Relaxed structures: amorphous Si85Al15 oxynitride with 20% N

A learned potential made each cell by melting and quenching, and DFT then relaxed it at 0 K.

A cell of the glass, with its volume free (Al5N13O52Si32), relaxed in r2SCAN+rVV10:
102
Lattice="11.0547 0 0 0 11.0547 0 0 0 11.0547" pbc="T T T"
Si 7.509 8.652 0.157
O 1.729 2.502 0.356
O 8.493 7.467 0.595
O 4.239 10.084 0.71
Si 3.272 2.306 0.776
O 4.109 3.672 0.885
Si 7.588 4.548 0.85
Si 1.031 5.644 1.045
Si 9.438 10.852 1.037
O 6.162 5.38 1.074
O 10.87 6.676 1.187
N 6.85 3.075 1.415
O 6.422 8.847 1.362
O 8.812 1.177 1.635
O 2.44 6.224 1.575
O 6.202 0.465 1.654
O 8.771 5.236 1.736
Si 5.434 4.071 1.76
Si 9.342 6.802 1.77
Si 5.484 10.082 1.784
Si 7.323 1.588 2.138
O 0.668 4.4 2.062
O 3.429 1.539 2.16
O 9.997 9.92 2.217
O 1.545 8.165 2.922
Si 2.448 6.818 3.084
O 9.242 7.659 3.153
O 4.834 9.833 3.251
N 5.144 4.02 3.417
O 3.952 7.292 3.492
O 1.495 10.973 3.472
Al 2.528 1.261 3.584
Si 0.939 4.327 3.634
Si 9.516 9.263 3.677
N 7.199 1.659 3.836
O 1.378 2.633 3.941
Si 1.346 9.437 3.941
N 1.918 5.576 4.203
Si 4.172 8.728 4.233
Al 5.564 2.336 4.255
O 10.651 4.028 4.527
N 8.376 10.17 4.456
O 9.91 1.412 4.575
O 10.933 9.186 4.561
Si 8.341 0.732 4.803
O 3.845 1.472 4.848
O 2.738 9.254 4.798
Si 10.993 2.48 4.931
Si 5.577 4.812 4.851
O 6.999 5.578 5.091
N 5.089 8.426 5.635
O 5.601 3.321 5.705
O 5.77 0.216 5.867
N 4.489 5.58 5.92
Al 2.537 5.586 5.979
Si 4.323 0.867 6.322
O 8.142 1.334 6.373
O 0.644 2.374 6.412
O 9.189 5.34 6.456
Si 7.601 5.673 6.624
Si 4.412 7.149 6.618
Si 5.463 9.808 6.555
O 2.794 7.128 6.82
O 2.888 3.941 6.875
O 0.758 4.975 6.937
N 3.852 10.465 7.046
O 10.888 7.321 7.116
Al 4.799 3.935 7.207
Si 1.387 3.487 7.33
O 7.647 7.142 7.347
Si 10.427 5.812 7.354
N 1.086 9.745 7.382
O 4.407 1.983 7.503
N 6.624 4.709 7.609
O 6.587 9.483 7.639
Si 10.899 8.778 7.812
Si 8.362 1.69 7.905
Si 2.541 9.979 7.954
O 5.127 7.367 8.063
O 9.228 3.066 8.167
Si 6.639 7.988 8.287
O 9.016 0.527 8.734
O 6.955 2.188 8.706
O 1.345 3.051 8.86
O 10.13 5.383 8.893
N 9.758 9.002 8.9
Si 6.711 3.913 9.031
Al 5.196 1.746 9.128
O 5.097 3.586 9.254
O 5.407 0.022 9.438
Si 9.409 4.041 9.472
O 2.892 10.095 9.529
Si 9.455 10.386 9.736
O 6.819 8.081 9.861
N 7.893 4.346 10.199
Si 4.124 10.789 10.346
Si 0.933 3.438 10.385
O 3.863 1.416 10.55
O 10.385 3.317 10.544
O 1.305 4.998 10.645
O 10.509 0.032 10.856
N 8.303 10.114 11.005

A cell of the glass, with its volume free (Al6N12O49Si29), relaxed in r2SCAN+rVV10:
96
Lattice="10.8125 0 0 0 10.8125 0 0 0 10.8125" pbc="T T T"
O 7.152 1.658 0.001
Si 6.535 3.159 0.068
Si 10.751 1.916 0.172
O 4.203 7.53 0.268
Si 5.778 7.967 0.515
Si 0.718 8.136 0.68
O 5.889 9.54 0.872
O 1.659 9.397 0.997
O 9.324 5.479 1.071
O 5.916 3.401 1.546
O 10.654 2.191 1.718
O 6.229 7.13 1.865
N 0.095 7.53 2.17
Si 5.342 10.297 2.22
O 3.791 10.406 2.214
Si 9.554 6.474 2.299
O 5.994 0.934 2.376
Al 2.12 10.25 2.471
Si 5.505 2.416 2.772
N 8.547 7.847 2.813
O 10.183 10.318 2.807
O 1.643 1.062 3.025
Si 6.917 7.926 3.14
Si 10.015 8.762 3.137
Al 10.278 1.293 3.162
O 3.947 2.415 3.181
O 8.582 1.768 3.401
N 5.929 9.269 3.47
O 9.494 5.485 3.582
O 1.773 3.642 3.724
Si 2.502 2.161 3.834
O 1.843 9.394 3.949
O 6.28 2.891 4.091
Si 7.763 2.439 4.552
O 1.71 6.25 4.681
O 10.323 8.557 4.742
O 10.702 1.933 4.84
Si 1.457 4.654 4.914
O 6.715 7.631 5.006
Si 9.336 5.051 5.113
Si 5.943 9.238 5.158
Si 0.888 9.297 5.21
O 8.289 3.846 5.26
N 2.496 1.608 5.542
O 10.806 4.625 5.595
O 7.101 10.055 5.827
Si 0.817 1.346 5.97
O 7.669 1.687 5.994
O 3.824 6.735 6.047
Si 2.227 6.973 6.035
O 2.502 4.236 6.097
O 8.667 6.188 6.064
O 4.564 9.228 6.05
O 0.529 10.589 6.106
O 1.691 8.431 6.313
O 5.14 1.08 6.415
Si 7.42 7.078 6.488
Si 3.662 1.448 6.774
Al 6.711 0.475 7.016
O 6.104 6.46 7.202
Al 7.891 2.93 7.259
O 6.338 3.704 7.516
O 1.719 6.242 7.455
Si 4.538 6.604 7.498
O 0.689 1.803 7.642
O 9.481 3.474 7.61
O 7.864 8.138 7.597
Si 2.494 4.627 7.66
Si 4.355 9.567 7.676
O 3.136 0.072 7.825
O 3.714 2.739 7.818
O 7.66 1.433 8.338
N 4.03 5.168 8.268
N 5.852 9.987 8.282
Si 4.994 3.709 8.365
N 3.861 8.01 8.399
Si 10.768 3.229 8.529
N 1.275 4.238 8.695
Al 1.43 0.507 8.794
Si 7.071 8.918 8.828
O 0.402 9.943 8.843
Al 0.673 5.997 9.034
O 9.794 5.799 9.377
N 8.233 9.927 9.457
Si 8.103 0.803 9.815
Si 9.918 9.91 9.838
O 5.256 3.282 9.888
Si 3.148 7.571 9.892
O 6.566 7.764 9.928
N 10.15 3.287 10.147
O 1.361 1.477 10.235
N 1.578 7.156 10.234
N 9.693 0.696 10.431
O 7.628 4.273 10.399
Si 9.22 4.704 10.449
O 10.152 8.59 10.741

A cell of the glass, with its volume free (Al5N13O50Si31), relaxed in r2SCAN+rVV10:
99
Lattice="10.7407 0 0 0 10.7407 0 0 0 10.7407" pbc="T T T"
O 6.389 7.258 0.142
O 2.208 10.293 0.107
Si 3.401 9.243 0.288
O 4.827 10.016 0.342
Si 8.482 10.176 0.342
O 0.014 7.481 0.511
Si 10.134 1.936 0.701
O 9.112 5.652 0.729
Si 4.376 4.433 0.868
Si 2.062 0.909 0.962
O 2.773 4.241 1.219
O 7.181 10.276 1.227
O 9.574 9.528 1.315
N 0.496 0.916 1.537
O 5.027 3.085 1.6
O 4.814 5.84 1.592
Si 5.978 6.998 1.692
Si 5.711 9.997 1.729
O 3.304 8.704 1.8
O 9.422 2.739 1.887
O 3.056 1.278 2.147
Si 0.355 7.582 2.08
Si 8.66 5.802 2.272
O 5.712 8.482 2.372
Si 10.518 10.352 2.378
Si 4.472 1.927 2.642
O 5.357 0.53 2.694
N 1.721 6.801 2.668
Al 2.243 5.092 2.756
N 7.123 6.304 2.815
N 0.829 9.098 2.804
O 0.809 4.158 2.867
O 9.795 6.93 3.03
Si 10.147 3.506 3.116
Si 2.371 8.305 3.065
O 8.964 4.599 3.285
O 9.44 0.26 3.405
O 3.535 5.14 3.93
N 4.2 2.595 4.192
O 10.256 2.6 4.437
O 3.149 8.486 4.463
Si 6.964 5.886 4.575
Si 9.343 1.296 4.656
O 7.787 1.831 4.764
Si 9.753 6.997 4.817
Si 4.419 4.252 4.914
N 6.187 4.356 4.877
O 9.547 8.593 4.934
O 8.463 6.111 5.176
O 3.357 0.124 5.399
O 6.255 7.072 5.522
Si 3.912 1.631 5.557
Si 6.803 2.832 5.599
Si 3.747 9.334 5.7
O 0.157 6.625 5.817
O 5.37 9.398 5.763
N 10.058 0.395 5.898
Si 9.501 9.545 6.231
N 5.497 1.794 6.286
O 2.583 2.268 6.326
Si 6.475 8.423 6.385
N 3.919 4.465 6.596
O 7.724 3.351 6.85
N 7.906 9.3 6.788
O 0.971 4.425 6.934
Si 2.406 3.772 6.975
O 3.285 8.767 7.14
Si 10.736 0.437 7.502
Al 0.419 6.017 7.464
O 10.469 9.53 7.595
Si 5.596 1.573 7.98
O 1.818 6.809 8.076
O 1.445 0.759 8.182
O 9.667 1.399 8.206
O 6.187 8.511 8.166
Si 7.253 3.982 8.291
Al 4.823 4.848 8.275
Si 3.123 7.625 8.308
N 6.648 5.484 8.377
O 4.441 6.653 8.394
Si 7.37 9.743 8.379
O 4.113 1.055 8.492
O 5.779 3.109 8.517
N 6.978 0.689 8.577
O 2.458 3.282 8.623
Si 2.633 1.636 8.836
O 9.957 6.228 8.811
Si 8.414 1.61 9.185
Al 6.07 6.958 9.199
O 8.178 3.203 9.368
O 8.226 9.336 9.685
O 3.26 8.271 9.794
O 4.389 4.558 10.024
O 0.987 5.306 10.423
Si 10.368 6.128 10.375
O 2.529 1.94 10.481
O 0.219 2.851 10.451
Al 1.72 3.77 10.459
N 8.945 0.995 10.656

A cell of the glass, with its volume free (Al6N12O51Si30), relaxed in r2SCAN+rVV10:
99
Lattice="10.7862 0 0 0 10.7862 0 0 0 10.7862" pbc="T T T"
O 8.548 4.246 0.473
Al 1.868 5.621 0.458
Si 5.236 1.508 0.638
O 1.02 2.15 0.653
O 5.205 10.686 0.742
O 0.189 5.385 0.781
Si 5.426 9.111 0.92
N 6.815 2.21 1.074
Si 2.406 2.876 1.077
O 6.28 6.046 1.145
O 4.002 8.371 1.058
O 1.177 8.043 1.448
N 9.215 9.522 1.406
N 3.832 2.039 1.558
Si 10.518 10.687 1.631
Si 2.747 7.7 1.903
N 2.771 6.045 1.992
O 6.575 8.757 1.981
O 9.868 1.21 2.322
O 1.889 3.548 2.53
O 1.108 10.455 2.504
Si 6.668 5.492 2.588
Si 8.081 8.933 2.602
Al 10.741 7.822 2.735
Si 6.775 2.593 2.798
O 8.255 5.143 2.813
O 6.031 4.036 2.961
Si 4.053 1.369 3.124
N 8.936 7.617 3.131
O 3.681 10.579 3.147
Al 1.728 5.356 3.274
O 5.65 1.54 3.395
O 0.077 6.046 3.371
O 2.761 8.347 3.398
O 8.179 2.506 3.623
Si 2.247 9.874 3.553
Si 9.21 6.075 3.705
O 6.216 6.608 3.697
Si 9.637 1.783 3.814
O 7.805 10.035 3.759
Si 1.739 3.03 4.138
O 0.174 2.622 4.254
O 0.288 8.614 4.29
N 2.977 1.865 4.375
O 1.971 4.482 4.779
O 9.592 0.635 4.959
O 9.006 5.618 5.227
Si 5.725 6.929 5.181
Si 8.222 10.567 5.222
O 4.107 6.692 5.252
N 1.991 10.135 5.259
O 5.807 8.558 5.582
Si 2.867 0.723 5.687
Si 0.937 8.816 5.737
O 7.167 0.84 5.78
O 4.403 0.13 6.175
O 1.722 7.413 6.156
O 8.413 9.356 6.267
N 6.488 5.958 6.351
Si 3.234 7.126 6.534
Si 8.185 5.751 6.617
O 2.174 1.665 6.76
Si 5.049 9.385 6.76
Al 5.929 0.951 6.9
O 10.783 9.021 7.054
O 10.691 3.137 7.321
O 8.923 7.018 7.338
O 3.818 8.483 7.257
O 5.393 2.479 7.421
O 8.392 4.333 7.428
Si 9.244 8.597 7.439
O 3.709 5.96 7.607
Si 1.369 2.611 7.759
Al 5.526 5.714 7.885
N 6.007 10.146 7.944
O 2.258 3.9 8.085
Si 9.573 3.708 8.37
Si 5.443 2.953 8.934
Si 3.064 4.973 8.943
O 1.162 1.639 9.004
O 4.679 4.414 9.001
O 6.523 6.355 9.04
N 8.684 9.139 8.983
O 10.099 4.984 9.218
Si 7.019 9.666 9.202
O 6.938 3.226 9.412
N 9.375 2.427 9.643
O 2.42 6.219 9.703
O 4.777 1.873 9.907
Si 0.07 1.655 10.182
O 7.599 0.009 10.282
O 6.244 8.584 10.301
Si 9.078 9.989 10.484
Al 7.04 6.797 10.574
N 10.518 0.092 10.693
Si 7.943 2.884 10.65
O 2.669 4.028 10.749
Si 9.611 5.402 10.736
O 8.77 6.769 10.773

A cell of the glass, with its volume free (Al5N13O50Si31), relaxed in r2SCAN+rVV10:
99
Lattice="10.6576 0 0 0 10.6576 0 0 0 10.6576" pbc="T T T"
Si 0.61 0.678 0.063
O 10.038 1.826 0.093
O 2.871 3.211 0.061
O 7.4 2.758 0.151
N 4.948 1.502 0.372
Al 8.722 9.508 0.391
N 10.588 9.803 0.465
Si 5.857 0.064 0.592
O 9.236 5.493 0.582
O 3.589 5.631 0.727
Si 3.302 1.923 0.949
O 7.544 0.193 0.953
Al 8.546 1.85 1.101
N 1.754 1.107 1.249
O 8.364 8.046 1.209
Si 4.03 8.442 1.245
O 2.451 8.754 1.286
O 0.211 7.254 1.411
Si 9.309 6.801 1.529
Si 0.834 8.755 1.498
O 5.028 9.697 1.568
Si 4.226 5.594 2.218
N 5.623 4.741 2.326
O 4.441 7.307 2.448
O 3.66 2.282 2.47
N 9.722 1.296 2.588
Si 0.791 1.607 2.701
O 7.632 2.76 2.746
O 1.163 3.21 2.928
O 8.864 6.387 3.046
O 0.695 9.003 3.102
Si 6.688 4.013 3.238
O 3.035 5.157 3.24
Si 8.551 1.704 3.762
Si 3.361 1.545 3.884
Si 2.209 3.956 3.949
O 4.569 0.509 3.995
N 1.747 0.873 4.004
O 7.316 0.747 4.339
Si 9.165 7.294 4.355
Al 4.483 7.778 4.445
O 2.78 7.912 4.439
Si 1.238 8.188 4.397
O 8.919 8.86 4.547
O 9.353 2.783 4.712
O 3.229 2.925 4.743
N 0.128 6.933 4.81
Si 5.853 0.102 4.942
N 6.915 4.302 4.859
N 5.765 9.055 5.021
O 1.313 4.515 5.141
O 8.013 6.716 5.415
Si 1.137 0.305 5.48
N 5.137 6.433 5.537
O 0.915 9.297 5.569
N 10.151 0.582 5.815
Si 0.399 5.595 5.837
Si 8.027 5.084 5.903
Al 9.749 9.498 5.944
Si 5.657 4.923 6.04
Al 6.455 7.656 5.979
O 5.387 1.091 6.215
Si 9.588 2.12 6.184
O 9.589 4.929 6.158
O 8.018 2.173 6.624
O 2.187 0.522 6.671
O 4.821 3.706 6.666
O 6.956 5.157 7.118
O 1.117 6.006 7.191
Si 4.959 2.214 7.319
O 10.556 2.705 7.313
O 9.727 8.48 7.328
O 7.233 10.432 7.507
O 7.167 7.903 7.615
Si 7.552 1.337 7.919
O 5.006 8.798 7.96
O 3.574 1.959 8.134
Si 2.419 0.82 8.249
Si 8.688 7.83 8.315
N 6.182 2.098 8.518
O 2.552 7.704 8.452
Si 6.528 9.304 8.469
Si 1.882 6.24 8.571
O 8.908 1.296 8.782
O 9.029 6.361 8.814
Si 10.265 2.285 8.939
O 3.039 5.146 8.859
Si 3.715 8.704 8.947
N 1.025 1.224 9.138
O 3.029 10.177 9.056
O 10.003 3.867 9.35
O 8.152 8.931 9.425
O 0.766 6.073 9.736
Si 9.944 5.389 9.776
O 5.987 10.036 9.806
O 5.198 4.085 9.957
Si 5.964 2.666 10.12
Si 3.671 4.524 10.203
O 4.286 8.071 10.352

A cell of the glass, with its volume free (Al5N13O52Si32), relaxed in r2SCAN+rVV10:
102
Lattice="11.1584 0 0 0 11.1584 0 0 0 11.1584" pbc="T T T"
Si 1.471 10.842 0.046
Si 8.22 0.208 0.148
O 0.101 9.974 0.091
O 0.28 3.385 0.234
O 6.465 0.674 0.296
N 5.12 3.285 0.255
O 4.487 7.278 0.277
Si 7.941 8.378 0.415
O 8.763 1.653 0.689
O 2.7 3.881 0.832
O 4.981 9.589 1.093
N 7.782 10.002 1.103
Al 8.302 5.412 1.238
Si 6.188 10.554 1.43
Si 1.274 3.628 1.486
N 7.795 7.162 1.567
Si 4.343 8.135 1.619
O 3.845 1.243 1.693
O 1.742 10.937 1.695
O 7.025 4.434 1.784
O 0.168 7.412 1.814
Si 5.598 3.772 1.879
O 2.833 8.327 2.104
Al 1.183 8.772 2.273
O 1.369 2.283 2.405
O 0.833 4.873 2.393
Si 2.427 1.074 2.516
O 4.563 4.807 2.668
O 9.52 5.389 2.728
Si 11.078 6.153 2.75
O 5.378 7.602 2.793
O 5.901 0.032 2.866
Si 6.974 7.343 3.048
Si 4.772 1.186 3.076
N 5.752 2.548 3.116
O 0.424 9.568 3.636
N 3.307 1.013 4.04
O 7.318 6.024 3.962
Si 8.576 5.041 4.125
O 7.549 8.487 4.059
O 8.117 3.503 4.176
Si 4.389 4.708 4.284
O 0.099 6.688 4.269
Si 6.625 2.973 4.538
O 2.735 9.448 4.652
O 3.228 3.66 4.834
O 5.424 9.686 4.783
O 3.576 5.967 5.003
Si 1.217 9.897 4.966
O 5.742 4.24 5.09
Si 6.89 9.252 5.321
O 9.5 5.243 5.419
O 6.744 1.763 5.595
O 0.997 4.723 5.58
Si 10.986 5.841 5.648
Si 4.038 9.704 5.588
O 7.872 10.518 5.585
N 1.307 0.291 5.752
Si 2.888 1.042 5.788
Si 2.594 4.865 5.797
O 3.995 8.327 6.444
O 0.606 9.238 6.443
Si 7.442 0.615 6.537
N 3.993 11.138 6.52
O 6.578 8.403 6.718
O 2.709 2.253 6.91
O 11.074 6.634 7.003
O 8.714 1.231 7.332
Si 0.891 10.736 7.252
N 2.867 4.903 7.497
Si 5.168 8.116 7.529
O 6.529 0.014 7.669
Al 0.653 7.905 7.84
O 10.971 0.367 8.099
Si 2.525 3.322 8.119
O 2.078 10.311 8.248
Al 4.912 11.112 8.19
N 4.991 6.749 8.495
Si 3.366 6.189 8.627
Si 9.55 0.902 8.668
O 1.036 3.164 8.749
N 2.288 7.605 8.681
O 10.815 8.923 8.815
N 4.629 9.306 8.838
Si 2.901 9.17 9.107
O 3.424 3.014 9.426
O 4.953 1.126 9.484
N 9.897 2.3 9.575
O 7.27 2.528 9.943
N 9.048 10.86 9.873
Si 0.362 2.477 10.044
Al 5.328 7.806 10.03
O 3.365 5.406 10.071
Si 10.136 9.477 10.133
O 6.939 8.235 10.337
O 1.216 1.125 10.515
Si 5.824 1.979 10.49
O 2.604 9.857 10.594
Si 8.715 2.874 10.675
Si 3.676 3.962 10.718
O 9.417 8.289 10.924
O 8.904 4.396 11.125
